Relaxed point defects in ZnSbInO5 (Cmc21)

Each is one defect in a periodic cell, named by the atoms that it adds and removes. Nearby atoms may have rearranged, and its site needn't be the most stable one. Unless it was free, the lattice is the bulk crystal's, which may come from another functional.

Sb in place of one O atom (In10O49Sb11Zn10, charge +5), loosely relaxed in r2SCAN:
80
Lattice="0 0 -10.2991 0 10.3911 0 9.824 5.1956 0" pbc="T T T"
O 7.937 6.923 -10.209
O 3.939 3.377 -9.955
O 1.935 8.526 -10.02
Sb 5.879 3.605 -9.754
Sb 3.897 8.913 -9.753
Sb 1.984 3.732 -9.673
Sb 9.817 13.776 -9.733
Sb 7.843 8.851 -9.497
O 5.865 8.36 -9.433
O 0.017 3.24 -9.263
O 2.007 5.6 -9.182
O 3.876 10.746 -9.153
O 7.865 13.718 -9.249
O 7.801 10.727 -9.137
O 5.962 5.513 -8.993
Sb 7.752 5.8 -8.029
O 0.303 8.111 -7.893
O 3.661 8.107 -7.913
O 5.694 13.176 -7.939
O 2.235 2.956 -7.838
Zn 1.951 6.962 -7.819
Zn 3.907 12.162 -7.842
Zn 7.555 12.16 -7.818
Zn 5.271 7.106 -7.692
O 7.803 7.849 -7.72
Zn 0.401 2.245 -7.541
O 6.269 5.816 -6.511
O 0.031 0.693 -6.405
O 7.765 10.991 -6.326
O 3.89 11.145 -6.25
O 2.29 5.96 -6.243
In 5.865 3.769 -5.923
In 0.035 9.002 -5.89
In 3.883 9.145 -5.87
O 7.858 13.515 -5.858
In 2.054 3.965 -5.82
O 5.775 8.232 -5.77
In 7.813 9.016 -5.829
O 0.078 3.192 -5.731
O 3.936 3.248 -5.454
O 2.001 8.461 -5.474
O 0.003 7.119 -4.619
O 7.89 7.159 -4.643
Sb 7.882 11.894 -4.574
Sb 0.035 1.493 -4.537
Sb 5.936 6.701 -4.466
Sb 1.983 6.756 -4.461
Sb 3.956 11.915 -4.446
O 5.933 12.38 -4.431
O 1.962 1.948 -4.335
O 3.98 7.118 -4.199
O 5.941 4.85 -4.05
O 9.741 15.248 -3.954
O 1.854 4.929 -3.894
O 4.032 10.076 -3.914
O 7.835 10.077 -3.914
O 9.705 7.576 -2.753
Zn 7.899 8.549 -2.758
O 7.93 12.775 -2.762
O 3.952 2.45 -2.666
Zn 2.095 3.405 -2.727
Zn 5.972 3.371 -2.686
O 6.142 7.54 -2.691
O 1.858 7.671 -2.686
Zn 3.865 8.566 -2.683
Zn 9.764 13.804 -2.607
O 1.696 4.439 -1.167
O 4.177 9.721 -1.197
O 6.124 4.558 -1.132
O 7.942 9.405 -1.053
In 7.806 11.466 -0.986
In 1.998 6.486 -0.887
In 9.809 6.683 -0.879
O 9.593 15.017 -0.883
In 5.948 6.596 -0.789
In 3.908 11.749 -0.803
O 9.717 12.278 -0.62
O 5.977 12.363 -0.559
O 3.975 7.177 -0.516
O 1.889 1.925 -0.286

Sb in place of one O atom (In10O49Sb11Zn10, charge +7), loosely relaxed in r2SCAN:
80
Lattice="0 0 -10.2991 0 10.3911 0 9.824 5.1956 0" pbc="T T T"
Sb 2.279 3.824 -9.733
Sb 0.009 8.95 -9.745
Sb 7.552 9.008 -9.747
O 7.883 13.686 -9.723
Sb 5.927 3.719 -9.56
O 1.942 8.444 -9.622
Sb 3.896 8.901 -9.548
O 9.729 5.63 -9.233
O 8.47 10.71 -9.191
O 1.404 5.548 -9.146
O 6.116 5.591 -9.116
O 3.719 10.774 -9.103
O 3.968 3.452 -8.974
O 5.861 8.628 -8.998
O 1.26 3.273 -8.078
O 8.537 8.463 -8.066
O 9.803 13.253 -7.924
Sb 0.001 4.932 -7.788
Zn 5.469 6.811 -7.756
Zn 9.799 6.843 -7.817
O 3.779 7.921 -7.788
Zn 4.389 11.998 -7.759
O 6.074 13.13 -7.8
Zn 1.913 7.268 -7.726
Zn 7.923 12.485 -7.697
O 8.421 10.825 -6.565
O 1.397 5.627 -6.538
O 6.138 5.757 -6.315
O 3.718 10.951 -6.315
O 0.075 0.698 -6.23
In 5.936 3.75 -5.852
In 3.881 8.941 -5.857
In 2.039 3.701 -5.752
In 9.822 14.285 -5.849
O 3.953 3.049 -5.728
O 1.856 8.143 -5.729
O 5.869 8.25 -5.723
In 7.779 8.914 -5.75
O 7.96 13.343 -5.715
O 9.82 8.394 -5.58
O 3.887 6.875 -4.832
O 5.935 12.082 -4.812
Sb 5.875 6.578 -4.544
Sb 3.948 11.769 -4.54
Sb 1.951 6.667 -4.41
Sb 9.821 6.705 -4.43
Sb 7.868 11.883 -4.383
O 1.985 1.947 -4.309
O 7.837 7.153 -4.32
O -0.001 7.077 -4.097
O 2.021 4.828 -3.966
O 7.807 10.038 -3.962
O 5.912 4.752 -3.945
O 3.898 9.943 -3.948
O 9.755 15.242 -3.913
O 4.062 2.27 -2.733
O 5.755 7.473 -2.739
O 2.225 7.628 -2.735
O 9.823 7.701 -2.658
O 7.602 12.852 -2.715
Zn 2.042 3.349 -2.629
Zn 5.762 3.379 -2.626
Zn 0.019 8.554 -2.64
Zn 4.043 8.568 -2.634
Zn 7.776 8.551 -2.623
O 2.352 4.675 -1.15
O 0.22 9.777 -1.203
O 7.409 9.879 -1.153
O 5.56 4.416 -1.046
O 4.205 9.598 -1.045
In 0.006 1.361 -0.88
In 5.844 6.432 -0.836
In 2.001 6.716 -0.829
In 3.963 11.616 -0.827
In 7.81 11.91 -0.824
O 9.819 12.512 -0.715
O 1.978 2.187 -0.459
O 7.85 7.39 -0.505
O 3.989 7.128 -0.162
O 5.818 12.333 -0.161

Sb in place of one O atom (In10O49Sb11Zn10, charge -1), loosely relaxed in r2SCAN:
80
Lattice="0 0 -10.2991 0 10.3911 0 9.824 5.1956 0" pbc="T T T"
O 9.821 11.91 -10.227
Sb 1.862 3.64 -9.78
Sb 7.958 8.86 -9.811
O 3.834 3.22 -9.709
Sb 5.785 3.731 -9.69
O 5.996 8.408 -9.733
Sb 4.037 8.921 -9.673
O 7.7 13.656 -9.466
O 2.116 8.481 -9.408
O 9.79 6.099 -9.347
Sb 9.811 14.468 -9.283
O 5.834 5.58 -9.124
O 4.051 10.775 -9.123
O 2.09 5.692 -8.969
O 7.7 10.861 -9.003
Sb 0.008 5.696 -8.379
Zn 6.047 7.017 -7.821
O 4.22 8.099 -7.81
Zn 3.799 12.192 -7.806
O 5.629 13.305 -7.817
O 2.011 2.644 -7.702
Zn 2.49 7.133 -7.687
Zn 9.803 7.11 -7.7
O 7.815 7.892 -7.699
Zn 7.301 12.272 -7.712
O 9.774 12.625 -7.515
O 9.748 5.669 -6.342
O 2.171 5.81 -6.275
O 5.743 5.911 -6.254
O 4.197 11.085 -6.254
O 7.599 11.036 -6.239
In 2.007 3.747 -5.9
In 5.863 3.901 -5.853
In 7.832 8.979 -5.895
In 9.815 14.048 -5.871
O 9.821 8.249 -5.759
In 3.983 9.076 -5.843
O 2.04 8.311 -5.672
O 7.775 13.526 -5.567
O 3.988 3.198 -5.433
O 5.875 8.409 -5.409
O 1.978 1.77 -4.659
Sb 0.01 1.407 -4.6
O 0.01 7.056 -4.561
Sb 1.977 6.61 -4.482
O 7.868 7.027 -4.474
Sb 3.941 11.859 -4.462
Sb 5.893 6.675 -4.447
Sb 7.849 11.82 -4.443
O 3.902 7.056 -4.268
O 5.919 12.216 -4.131
O 1.823 4.759 -3.97
O 8.062 9.966 -3.964
O 5.956 4.832 -3.892
O 0.033 10.008 -3.873
O 3.818 10.02 -3.9
O 0.074 2.41 -2.891
O 3.846 2.416 -2.732
O 1.841 7.544 -2.69
O 5.879 7.623 -2.717
Zn 0.029 8.495 -2.659
O 8.052 12.748 -2.667
Zn 5.803 3.3 -2.63
Zn 1.966 3.366 -2.602
Zn 3.961 8.495 -2.648
Zn 7.857 8.536 -2.636
O 5.87 4.545 -1.173
O 2.169 4.678 -1.181
O 3.898 9.717 -1.164
O 7.646 9.875 -1.218
In 0.005 1.168 -1.147
O 7.916 7.201 -0.966
O 0.026 9.473 -0.977
O 1.914 1.997 -0.873
In 5.931 6.565 -0.813
In 3.891 11.743 -0.811
In 1.979 6.67 -0.669
In 7.837 11.866 -0.687
O 5.837 12.467 -0.604
O 3.97 7.249 -0.527

Sb in place of one O atom (In10O49Sb11Zn10, charge +2, atomic moments summing to 0.9 μB), loosely relaxed in r2SCAN:
80
Lattice="0 0 -10.2991 0 10.3911 0 9.824 5.1956 0" pbc="T T T"
Sb 1.836 3.632 -9.75
Sb 5.808 3.739 -9.652
Sb 7.997 8.818 -9.731
Sb 4.022 8.938 -9.658
O 3.811 3.261 -9.623
O 6.018 8.466 -9.614
Sb 9.822 14.016 -9.599
O 2.001 8.474 -9.453
O 7.825 13.676 -9.414
O 0.018 0.306 -9.113
O 5.85 5.575 -9.103
O 3.949 10.774 -9.108
O 1.776 5.68 -9.008
O 8.044 10.879 -9.005
Sb 0.001 5.619 -7.862
Zn 0.016 1.743 -7.751
O 1.869 2.71 -7.788
Zn 6.045 7.043 -7.829
Zn 2.457 7.141 -7.752
O 0.017 7.691 -7.816
O 7.957 7.883 -7.786
O 4.14 8.089 -7.834
Zn 3.772 12.242 -7.832
O 5.672 13.276 -7.831
Zn 7.364 12.338 -7.746
O 1.908 5.836 -6.351
O 7.922 11.021 -6.358
O 0.024 0.576 -6.251
O 5.839 5.906 -6.282
O 3.933 11.107 -6.28
In 1.969 3.752 -5.853
In 5.854 3.888 -5.868
In 7.855 8.935 -5.859
In 3.966 9.09 -5.867
In 0.001 8.964 -5.85
O 7.823 13.496 -5.757
O 2.004 8.306 -5.732
O 0.003 3.111 -5.592
O 3.926 3.214 -5.506
O 5.889 8.403 -5.519
Sb 0 1.444 -4.48
Sb 1.977 6.661 -4.503
Sb 5.888 6.683 -4.478
Sb 3.932 11.884 -4.475
Sb 7.842 11.85 -4.517
O 5.911 12.278 -4.486
O 9.819 12.314 -4.507
O 1.969 1.904 -4.364
O 3.912 7.092 -4.429
O 7.852 7.083 -4.42
O 1.914 4.828 -3.955
O 7.896 10.018 -3.963
O 5.948 4.839 -3.927
O 3.889 10.041 -3.926
O 9.815 15.198 -3.893
O 4.012 2.391 -2.695
Zn 5.862 3.347 -2.683
O 1.93 7.595 -2.73
O 5.852 7.586 -2.695
O 9.801 7.583 -2.728
Zn 3.969 8.546 -2.684
O 7.867 12.777 -2.737
Zn 9.811 13.664 -2.713
Zn 1.95 3.328 -2.633
Zn 7.868 8.52 -2.643
O 2.1 4.608 -1.165
O 3.956 9.702 -1.151
O 7.765 9.783 -1.159
O 5.906 4.499 -1.145
O 9.8 14.725 -1.123
In 0.001 1.156 -0.931
In 5.909 6.547 -0.78
In 1.992 6.62 -0.78
In 3.922 11.746 -0.785
In 7.83 11.797 -0.782
O 1.903 1.974 -0.721
O 7.926 7.155 -0.662
O 3.947 7.206 -0.364
O 5.888 12.393 -0.351
O 9.818 12.301 -0.327

Sb in place of one O atom (In10O49Sb11Zn10, charge +4, atomic moments summing to 0.8 μB), loosely relaxed in r2SCAN:
80
Lattice="0 0 -10.2991 0 10.3911 0 9.824 5.1956 0" pbc="T T T"
O 0.023 6.949 -10.155
O 3.93 3.383 -9.937
O 5.902 8.594 -9.836
Sb 2.021 3.703 -9.746
Sb 5.883 3.799 -9.668
Sb 7.815 8.948 -9.681
Sb 3.911 8.969 -9.682
O 1.955 8.556 -9.616
Sb 0.007 9.125 -9.392
O 7.823 13.702 -9.316
O 0.035 0.669 -9.174
O 0.03 4.024 -9.203
O 4.007 10.821 -9.112
O 2.139 5.561 -8.974
O 5.551 5.633 -9.035
O 7.832 10.808 -8.975
Sb 0.132 5.93 -8.355
O 2.042 2.841 -7.941
O 7.818 8.039 -7.904
O 4.16 8.073 -7.898
O 5.558 13.309 -7.87
Zn 6.111 7.086 -7.757
Zn 3.738 12.201 -7.781
Zn 0.057 1.912 -7.691
Zn 3.598 6.175 -7.678
Zn 6.867 11.944 -7.735
O 0.174 0.541 -6.306
O 2.257 5.823 -6.308
O 5.41 5.906 -6.326
O 7.616 11.003 -6.294
O 4.104 11.136 -6.251
O 0.005 3.093 -5.862
In 5.868 3.896 -5.852
In 7.804 8.984 -5.851
In 3.878 9.115 -5.925
In 1.985 3.808 -5.815
O 7.812 13.537 -5.708
In 9.811 14.178 -5.705
O 1.984 8.37 -5.557
O 5.803 8.377 -5.581
O 3.941 3.215 -5.481
O 7.822 6.986 -4.823
O 9.805 12.165 -4.822
Sb 9.797 6.67 -4.575
Sb 1.959 6.673 -4.499
Sb 5.838 6.723 -4.485
Sb 7.848 11.858 -4.512
O 1.93 1.953 -4.401
Sb 3.943 11.919 -4.431
O 5.925 12.377 -4.234
O 3.896 7.128 -4.102
O 7.922 10.011 -3.959
O 1.809 4.841 -3.935
O 5.984 4.893 -3.946
O 3.881 10.077 -3.932
O 9.74 15.282 -3.835
O 9.666 7.59 -2.805
O 3.89 2.484 -2.658
O 1.654 7.55 -2.718
O 6.08 7.653 -2.715
Zn 4.086 8.625 -2.666
O 8.089 12.743 -2.721
Zn 1.93 3.405 -2.622
Zn 5.813 3.441 -2.634
Zn 7.89 8.653 -2.599
Zn 9.802 13.781 -2.647
O 3.802 9.785 -1.169
O 6.168 4.629 -1.118
O 1.781 4.661 -1.113
O 8.03 9.851 -1.081
In 9.78 6.409 -1.011
O 9.666 14.729 -0.98
In 1.971 6.708 -0.811
In 5.925 6.656 -0.773
In 3.928 11.806 -0.786
In 7.895 11.897 -0.77
O 1.819 2.1 -0.587
O 3.929 7.286 -0.537
O 5.945 12.489 -0.469
O 7.975 7.288 -0.421

Sb in place of one O atom (In10O49Sb11Zn10, charge +6, atomic moments summing to 0.9 μB), loosely relaxed in r2SCAN:
80
Lattice="0 0 -10.2991 0 10.3911 0 9.824 5.1956 0" pbc="T T T"
O 7.882 13.693 -9.751
Sb 2.272 3.81 -9.712
Sb 0.007 8.931 -9.75
Sb 7.551 9.01 -9.726
Sb 5.931 3.714 -9.586
O 1.94 8.443 -9.625
Sb 3.89 8.898 -9.567
O 9.739 5.614 -9.223
O 1.478 5.564 -9.128
O 6.085 5.584 -9.125
O 3.74 10.77 -9.111
O 8.335 10.764 -9.13
O 3.985 3.422 -9.015
O 5.842 8.601 -9.037
O 8.505 8.449 -8.057
O 1.308 3.256 -8.042
O 9.794 13.24 -7.925
Zn 5.469 6.82 -7.764
Zn 9.803 6.873 -7.826
O 3.783 7.935 -7.795
Zn 4.376 12.016 -7.765
O 6.069 13.142 -7.815
Zn 1.924 7.294 -7.704
Sb 9.821 10.195 -7.739
Zn 7.9 12.481 -7.694
O 1.527 5.706 -6.418
O 8.301 10.898 -6.411
O 6.136 5.769 -6.321
O 3.727 10.96 -6.319
O 0.072 0.717 -6.234
In 5.931 3.762 -5.864
In 3.889 8.953 -5.859
In 9.818 14.3 -5.851
O 3.951 3.054 -5.736
In 2.034 3.699 -5.747
O 1.868 8.212 -5.714
O 5.874 8.256 -5.725
In 7.788 8.91 -5.725
O 7.948 13.407 -5.711
O 9.821 8.398 -5.522
O 3.894 6.895 -4.839
O 5.931 12.103 -4.817
Sb 1.948 6.637 -4.475
Sb 5.868 6.585 -4.548
Sb 3.958 11.776 -4.544
Sb 7.878 11.847 -4.46
Sb 0.001 1.503 -4.419
O 1.995 1.932 -4.303
O 7.832 7.134 -4.31
O 0.002 7.068 -4.148
O 5.875 4.76 -3.956
O 2.044 4.811 -3.939
O 3.931 9.95 -3.95
O 7.78 10.022 -3.92
O 9.759 15.238 -3.906
O 2.208 7.591 -2.764
O 7.627 12.815 -2.757
O 4.078 2.275 -2.737
Zn 5.809 3.359 -2.657
O 5.74 7.474 -2.742
Zn 0.018 8.512 -2.663
Zn 4.004 8.547 -2.653
O 0.002 2.482 -2.644
Zn 2.053 3.339 -2.62
Zn 7.777 8.538 -2.611
O 0.2 9.751 -1.214
O 5.618 4.418 -1.081
O 2.362 4.646 -1.14
O 4.166 9.599 -1.069
O 7.434 9.859 -1.144
In 0.001 1.341 -0.871
In 5.847 6.438 -0.841
In 2.004 6.686 -0.842
In 3.959 11.622 -0.835
In 7.81 11.893 -0.844
O 9.823 12.48 -0.705
O 1.972 2.171 -0.452
O 7.849 7.384 -0.5
O 3.984 7.132 -0.191
O 5.821 12.335 -0.195

Sb in place of one Zn atom (In10O50Sb11Zn9, charge +3), loosely relaxed in r2SCAN:
80
Lattice="0 0 -10.2991 0 10.3911 0 9.824 5.1956 0" pbc="T T T"
Sb 2.031 3.716 -9.667
Sb 0.003 8.902 -9.655
Sb 7.798 8.91 -9.665
Sb 5.9 3.698 -9.642
O 1.95 8.498 -9.619
Sb 3.93 8.895 -9.643
O 7.879 13.692 -9.614
O 0.003 3.245 -9.453
O 3.929 3.239 -9.411
O 5.899 8.435 -9.406
O 1.95 5.525 -9.054
O 5.962 5.54 -9.106
O 3.862 10.736 -9.109
O 7.879 10.72 -9.054
O 0.003 0.492 -9.039
O 0.004 8.042 -7.862
Sb 0.003 1.976 -7.763
O 1.855 2.713 -7.836
Zn 5.605 6.946 -7.832
Zn 1.95 7.055 -7.809
O 7.975 7.907 -7.835
O 3.842 7.999 -7.84
Zn 4.222 12.139 -7.834
Zn 7.878 12.248 -7.809
O 5.984 13.192 -7.84
O 0.005 0.64 -6.348
O 1.991 5.896 -6.271
O 5.879 5.875 -6.292
O 3.948 11.072 -6.291
O 7.84 11.089 -6.271
O 0.003 3.094 -5.954
In 5.917 3.848 -5.889
In 2.031 3.885 -5.869
In 0.002 8.949 -5.86
In 3.912 9.046 -5.888
In 7.799 9.078 -5.87
O 3.958 3.181 -5.608
O 1.967 8.381 -5.578
O 5.869 8.375 -5.611
O 7.861 13.573 -5.582
O 7.908 7.152 -4.552
Sb 0.002 1.474 -4.468
O 1.92 1.959 -4.548
Sb 1.967 6.696 -4.465
Sb 5.899 6.685 -4.502
Sb 3.929 11.881 -4.501
Sb 7.86 11.889 -4.465
O 0.002 7.141 -4.402
O 3.937 7.125 -4.356
O 5.891 12.32 -4.357
O 1.882 4.839 -3.936
O 5.954 4.855 -3.93
O 0.001 10.036 -3.946
O 7.944 10.032 -3.936
O 3.874 10.051 -3.929
O 3.846 2.38 -2.707
O 0 2.453 -2.747
Zn 5.926 3.343 -2.683
Zn 2.025 3.379 -2.672
O 1.962 7.598 -2.674
O 5.983 7.574 -2.707
Zn 3.903 8.536 -2.685
Zn 7.802 8.573 -2.67
O 7.866 12.794 -2.675
Zn 0.004 8.516 -2.611
O 1.96 4.523 -1.131
O 5.763 4.474 -1.139
O 4.071 9.67 -1.141
O 7.867 9.718 -1.129
O 9.823 14.974 -1.095
In 0.002 1.415 -0.856
In 5.9 6.508 -0.791
In 3.929 11.704 -0.793
In 1.973 6.564 -0.744
In 7.857 11.759 -0.745
O 0.002 7.248 -0.505
O 1.96 2.014 -0.425
O 3.952 7.181 -0.394
O 7.868 7.209 -0.423
O 5.878 12.376 -0.393

Sb in place of one Zn atom (In10O50Sb11Zn9, charge +1), loosely relaxed in r2SCAN:
80
Lattice="0 0 -10.2991 0 10.3911 0 9.824 5.1956 0" pbc="T T T"
Sb 5.905 3.713 -9.658
Sb 2.008 3.753 -9.679
Sb 0.003 8.827 -9.655
Sb 3.921 8.911 -9.662
Sb 7.818 8.953 -9.676
O 3.948 3.276 -9.593
O 0.002 3.401 -9.635
O 1.966 8.439 -9.585
O 5.876 8.477 -9.598
O 7.863 13.642 -9.576
O 1.999 5.582 -9.109
O 5.911 5.553 -9.082
O 3.902 10.749 -9.084
O 7.827 10.783 -9.109
O 0.021 0.297 -9.042
O 3.925 8.013 -7.853
O 5.899 13.205 -7.851
Sb 0.002 1.89 -7.753
O 2.061 2.871 -7.848
Zn 1.99 7.05 -7.816
Zn 5.803 7.055 -7.825
O 0.004 7.967 -7.844
O 7.753 8.08 -7.845
Zn 4.024 12.245 -7.823
Zn 7.842 12.25 -7.814
O 1.971 5.881 -6.281
O 5.933 5.888 -6.29
O 3.895 11.082 -6.287
O 7.855 11.08 -6.28
O 0.018 0.578 -6.217
In 1.995 3.863 -5.859
In 5.892 3.851 -5.905
In 0.004 8.929 -5.854
In 3.936 9.046 -5.905
In 7.832 9.06 -5.861
O 0.001 3.085 -5.695
O 3.94 3.183 -5.572
O 1.986 8.37 -5.592
O 5.887 8.378 -5.571
O 7.844 13.57 -5.592
Sb 1.976 6.683 -4.482
Sb 5.897 6.673 -4.486
Sb 3.933 11.87 -4.485
Sb 7.853 11.883 -4.483
Sb 0.004 1.445 -4.407
O 1.952 1.924 -4.419
O 0.003 7.12 -4.418
O 3.938 7.102 -4.4
O 7.879 7.117 -4.426
O 5.891 12.299 -4.405
O 1.913 4.838 -3.926
O 5.891 4.832 -3.935
O 0.002 9.999 -3.883
O 3.94 10.028 -3.934
O 7.919 10.036 -3.929
O 0 2.409 -2.673
O 3.911 2.387 -2.693
Zn 2.005 3.335 -2.672
Zn 5.88 3.335 -2.666
O 1.97 7.594 -2.702
O 5.924 7.581 -2.694
Zn 3.949 8.528 -2.666
Zn 7.827 8.534 -2.677
O 7.855 12.79 -2.701
Zn 0.003 8.493 -2.62
O 2.052 4.526 -1.17
O 3.894 9.719 -1.151
O 7.78 9.719 -1.17
O 5.932 4.523 -1.146
O 9.819 14.909 -1.11
In 0.001 1.354 -0.772
In 1.989 6.557 -0.783
In 5.909 6.552 -0.752
In 3.92 11.747 -0.753
In 7.837 11.752 -0.783
O 0.001 7.185 -0.513
O 3.946 7.22 -0.478
O 5.883 12.413 -0.47
O 1.947 2.016 -0.408
O 7.881 7.208 -0.393

Sb in place of one Zn atom (In10O50Sb11Zn9, charge +2, atomic moments summing to 0.8 μB), loosely relaxed in r2SCAN:
80
Lattice="0 0 -10.2991 0 10.3911 0 9.824 5.1956 0" pbc="T T T"
Sb 2.026 3.732 -9.667
Sb 0.003 8.891 -9.665
Sb 7.8 8.925 -9.664
Sb 5.902 3.699 -9.646
O 1.958 8.485 -9.628
Sb 3.928 8.897 -9.646
O 7.871 13.678 -9.62
O 0.003 3.283 -9.5
O 3.938 3.255 -9.43
O 5.889 8.449 -9.421
O 0.007 0.438 -9.054
O 5.965 5.542 -9.104
O 1.961 5.552 -9.07
O 3.858 10.741 -9.105
O 7.864 10.746 -9.071
O 0.004 8.016 -7.861
Sb 0.004 1.963 -7.761
O 1.895 2.771 -7.836
Zn 5.631 6.967 -7.836
Zn 1.949 7.059 -7.807
O 3.847 8.002 -7.838
O 7.936 7.966 -7.834
Zn 4.194 12.166 -7.837
Zn 7.879 12.25 -7.807
O 5.978 13.196 -7.838
O 0.006 0.615 -6.308
O 1.998 5.89 -6.272
O 5.87 5.879 -6.293
O 3.957 11.078 -6.293
O 7.831 11.083 -6.272
O 0.003 3.088 -5.889
In 2.022 3.874 -5.868
In 5.916 3.851 -5.893
In 0.003 8.944 -5.86
In 3.913 9.049 -5.893
In 7.806 9.066 -5.869
O 3.961 3.187 -5.596
O 1.972 8.376 -5.577
O 5.866 8.38 -5.599
O 7.857 13.568 -5.581
Sb 0.002 1.461 -4.454
O 1.934 1.948 -4.52
Sb 1.969 6.689 -4.469
Sb 5.898 6.685 -4.498
O 7.894 7.14 -4.525
Sb 3.93 11.882 -4.497
Sb 7.859 11.882 -4.469
O 0.002 7.125 -4.41
O 3.938 7.116 -4.353
O 5.891 12.311 -4.355
O 1.888 4.835 -3.932
O 5.953 4.85 -3.931
O 0.004 10.019 -3.927
O 3.878 10.048 -3.93
O 7.941 10.027 -3.932
O 3.859 2.384 -2.702
Zn 5.924 3.34 -2.683
Zn 2.017 3.365 -2.669
O 1.964 7.595 -2.68
O 5.97 7.577 -2.702
O 9.823 7.64 -2.727
Zn 3.907 8.535 -2.684
Zn 7.808 8.557 -2.668
O 7.864 12.79 -2.681
Zn 0.004 8.506 -2.618
O 1.995 4.53 -1.141
O 5.782 4.48 -1.144
O 4.055 9.677 -1.145
O 7.831 9.723 -1.14
O 9.822 14.959 -1.119
In 0.002 1.399 -0.832
In 5.907 6.514 -0.788
In 1.98 6.567 -0.751
In 3.923 11.71 -0.789
In 7.85 11.76 -0.751
O 0.002 7.233 -0.515
O 1.964 2.022 -0.432
O 3.96 7.185 -0.408
O 7.865 7.215 -0.426
O 5.872 12.378 -0.405

Sb in place of one In atom (In9O50Sb11Zn10, charge +2), loosely relaxed in r2SCAN:
80
Lattice="0 0 -10.2991 0 10.3911 0 9.824 5.1956 0" pbc="T T T"
O 0.001 3.31 -10.01
O 1.933 8.525 -9.67
Sb 0.001 8.972 -9.691
O 7.893 13.72 -9.681
Sb 1.977 3.747 -9.622
Sb 5.894 3.677 -9.629
Sb 3.933 8.871 -9.628
Sb 7.851 8.946 -9.626
O 3.894 3.201 -9.41
O 5.934 8.393 -9.422
O 9.821 5.717 -9.166
O 5.907 5.519 -9.081
O 1.755 5.603 -9.147
O 3.928 10.713 -9.082
O 8.069 10.801 -9.148
O 1.709 2.905 -7.864
O 8.116 8.104 -7.867
O 9.82 13.309 -7.9
Zn 5.751 6.998 -7.803
Zn 1.897 7.059 -7.817
O 3.842 7.959 -7.846
Zn 4.082 12.191 -7.801
Zn 7.925 12.254 -7.818
O 5.991 13.158 -7.847
Zn 0.002 1.85 -7.685
O 6.057 5.844 -6.307
O 1.847 5.872 -6.297
O 3.781 11.035 -6.307
O 7.971 11.072 -6.294
O 9.815 5.888 -6.19
In 1.926 3.846 -5.884
In 5.89 3.812 -5.91
In 3.937 9.004 -5.909
In 7.901 9.046 -5.886
In 0 9.047 -5.85
O 3.885 3.135 -5.691
O 5.944 8.333 -5.68
O 1.943 8.375 -5.611
O 7.88 13.575 -5.6
O 9.822 8.381 -5.382
O 3.947 7.098 -4.577
O 5.877 12.297 -4.568
Sb 1.968 6.691 -4.511
Sb 5.901 6.651 -4.518
Sb 3.924 11.847 -4.521
Sb 7.855 11.89 -4.506
Sb 0 1.463 -4.373
O 1.968 1.928 -4.272
O 0.001 7.126 -4.303
O 7.859 7.12 -4.25
O 5.817 4.816 -3.954
O 3.999 10.011 -3.955
O 2.02 4.857 -3.928
O 0.007 10.003 -3.863
O 7.806 10.055 -3.928
O 4.014 2.334 -2.69
Zn 5.883 3.336 -2.689
Zn 2.184 3.382 -2.689
O 5.801 7.532 -2.689
O 2.077 7.587 -2.714
Zn 3.933 8.53 -2.691
Zn 7.628 8.58 -2.693
O 7.749 12.788 -2.711
Zn 0.005 8.5 -2.614
O 0.02 2.29 -2.481
O 0.007 9.971 -1.152
O 2.217 4.48 -1.118
O 5.788 4.461 -1.124
O 4.031 9.652 -1.125
O 7.615 9.679 -1.123
In 5.867 6.489 -0.757
In 1.975 6.552 -0.803
In 3.958 11.681 -0.759
In 7.852 11.751 -0.803
Sb 0.005 1.48 -0.668
O 0.004 7.411 -0.74
O 1.927 1.921 -0.414
O 7.905 7.121 -0.428
O 3.935 7.154 -0.34
O 5.889 12.353 -0.346

In in place of one O atom (In11O49Sb10Zn10, charge +1), loosely relaxed in r2SCAN:
80
Lattice="0 0 -10.2991 0 10.3911 0 9.824 5.1956 0" pbc="T T T"
O 3.892 3.39 -10.036
O 2.037 8.414 -9.753
Sb 3.932 8.916 -9.757
Sb 5.852 3.632 -9.697
Sb 1.966 3.737 -9.689
O 5.871 8.394 -9.639
Sb 7.861 8.848 -9.553
Sb 0.043 9.024 -9.607
O 7.756 13.538 -9.371
O 0.027 3.334 -9.203
O 5.871 5.535 -9.091
O 2.116 5.574 -9.14
O 3.872 10.755 -9.14
O 7.769 10.686 -9.033
O 2.236 2.914 -7.867
O 3.83 8.122 -7.881
O 5.533 13.297 -7.884
Zn 1.963 7.019 -7.837
Zn 5.392 7.009 -7.85
O 0.131 7.807 -7.764
O 7.69 7.936 -7.789
Zn 3.923 12.151 -7.809
Zn 8.092 12.177 -7.804
In 7.815 5.591 -7.69
Zn 0.332 2.158 -7.648
O 0.449 0.664 -6.432
O 2.304 5.935 -6.268
O 5.671 5.87 -6.312
O 7.645 11.045 -6.309
O 3.975 11.13 -6.21
In 0.036 8.976 -5.965
In 5.855 3.788 -5.906
In 2.064 3.926 -5.888
In 7.808 9.014 -5.929
In 3.93 9.115 -5.855
O 0.071 3.182 -5.836
O 7.823 13.53 -5.662
O 2.036 8.422 -5.5
O 5.823 8.373 -5.519
O 3.94 3.224 -5.397
O 7.9 6.942 -4.965
O 0.015 7.055 -4.687
Sb 0.035 1.478 -4.646
Sb 1.986 6.719 -4.484
Sb 5.923 6.661 -4.486
Sb 7.873 11.861 -4.528
Sb 3.922 11.899 -4.398
O 1.94 1.971 -4.338
O 5.904 12.3 -4.247
O 3.965 7.082 -4.093
O 9.753 15.232 -4.069
O 5.995 4.814 -3.964
O 1.838 4.88 -3.952
O 7.964 10.005 -3.997
O 3.872 10.058 -3.871
O 9.633 7.613 -2.89
Zn 6.013 3.318 -2.65
Zn 2.031 3.433 -2.712
O 6.294 7.479 -2.722
O 1.788 7.609 -2.702
Zn 7.879 8.661 -2.668
O 8.008 12.705 -2.717
Zn 9.763 13.782 -2.698
O 3.849 2.452 -2.64
Zn 3.753 8.516 -2.629
O 1.619 4.506 -1.16
O 4.027 9.764 -1.205
O 9.786 14.995 -1.222
O 6.142 4.513 -1.136
In 9.788 6.601 -1.071
O 8.016 9.635 -1.045
In 5.966 6.549 -0.802
In 1.91 6.574 -0.775
In 3.867 11.783 -0.782
O 3.967 7.222 -0.69
In 7.886 11.712 -0.688
O 5.901 12.373 -0.575
O 9.783 12.495 -0.373
O 1.814 1.958 -0.345
O 7.981 7.072 -0.177
